Relaxed surfaces of Na2N21Sc24Sb6 (C2/m)

Miller indices refer to the conventional cell with roughly a = 16.8 Å, b = 3.2 Å, c = 28.1 Å, beta = 97.6°. A slab's termination, or an adsorbate's site, needn't be the most stable one. Unless it was free, the lattice is the bulk crystal's, which may come from another functional.

A (101) slab (42 N, 4 Na, 12 Sb and 48 Sc atoms), relaxed in r2SCAN with the first 36 atoms held:
106
Lattice="3.2268 0 0 0 34.5399 0 0 0 27.5154" pbc="T T F"
Sb 0 10.232 11.927
Na 0 13.489 11.995
N 0 6.303 12.511
Sc 1.613 1.452 12.606
N 0 3.085 12.563
Sc 1.613 4.608 12.598
Sc 1.613 7.747 12.604
Sc 1.613 29.653 12.643
N 0 31.239 12.633
Sc 1.613 32.825 12.623
N 0 34.429 12.601
Sc 1.613 20.193 12.664
Sc 1.613 23.33 12.668
N 0 24.853 12.702
Sc 1.613 26.486 12.66
N 0 28.049 12.665
N 0 21.636 12.755
Sb 0 17.706 13.316
Sb 1.613 11.883 14.199
N 1.613 4.736 14.813
Sc 0 6.258 14.848
N 1.613 7.953 14.76
N 1.613 1.539 14.85
Sc 0 3.102 14.856
Sc 0 9.396 14.851
Sc 0 21.841 14.911
Sc 0 24.981 14.917
Sc 0 28.137 14.91
N 1.613 29.7 14.915
Sc 0 31.304 14.893
N 1.613 32.89 14.883
Sc 0 34.475 14.873
N 1.613 23.286 15.004
N 1.613 26.503 14.952
Na 1.613 16.099 15.52
Sb 1.613 19.357 15.588
Sb 0 6.77 7.237
Sb 0 14.497 8.044
Sc 1.613 17.03 8.02
N 0 2.933 8.107
Sc 1.613 4.298 8.054
Sc 1.613 1.262 8.184
N 0 18.412 8.223
N 0 27.991 8.23
Sc 1.613 29.575 8.241
N 0 31.168 8.205
Sc 1.613 32.706 8.217
N 0 34.33 8.174
Sc 1.613 20.16 8.288
N 0 21.61 8.271
Sc 1.613 23.292 8.295
N 0 24.804 8.253
Sc 1.613 26.432 8.268
Na 0 11.319 8.782
Sb 1.613 8.54 9.522
N 1.613 4.632 10.236
N 1.613 1.417 10.336
Sc 0 6.071 10.295
Sc 0 2.954 10.355
Sc 0 18.514 10.393
N 1.613 26.433 10.426
Sc 0 28.026 10.431
N 1.613 29.608 10.4
Sc 0 31.189 10.41
N 1.613 32.78 10.374
Sc 0 34.345 10.394
N 1.613 20.007 10.478
Sc 0 21.696 10.468
N 1.613 23.245 10.455
Sc 0 24.862 10.455
Sb 1.613 15.972 10.817
Sb 0 13.617 16.698
Sc 1.613 7.893 17.047
N 0 9.582 17.038
Sc 1.613 1.562 17.084
N 0 3.155 17.089
Sc 1.613 4.726 17.06
N 0 6.344 17.06
Sc 1.613 11.075 17.122
Sc 1.613 29.783 17.122
N 0 31.349 17.141
Sc 1.613 32.94 17.105
N 0 34.52 17.115
Sc 1.613 23.518 17.221
Sc 1.613 26.635 17.16
N 0 28.171 17.179
N 0 24.957 17.28
Sb 0 21.049 17.993
Na 1.613 18.27 18.734
Sc 0 3.156 19.248
Sc 0 6.297 19.221
N 1.613 7.979 19.245
Sc 0 9.429 19.227
Sc 0 0.013 19.274
N 1.613 1.597 19.286
N 1.613 4.785 19.263
N 1.613 11.176 19.293
Sc 0 28.326 19.331
N 1.613 29.799 19.341
Sc 0 31.423 19.298
N 1.613 32.961 19.31
N 1.613 26.656 19.409
Sc 0 12.559 19.496
Sb 1.613 15.092 19.471
Sc 0 25.291 19.462
Sb 1.613 22.819 20.278
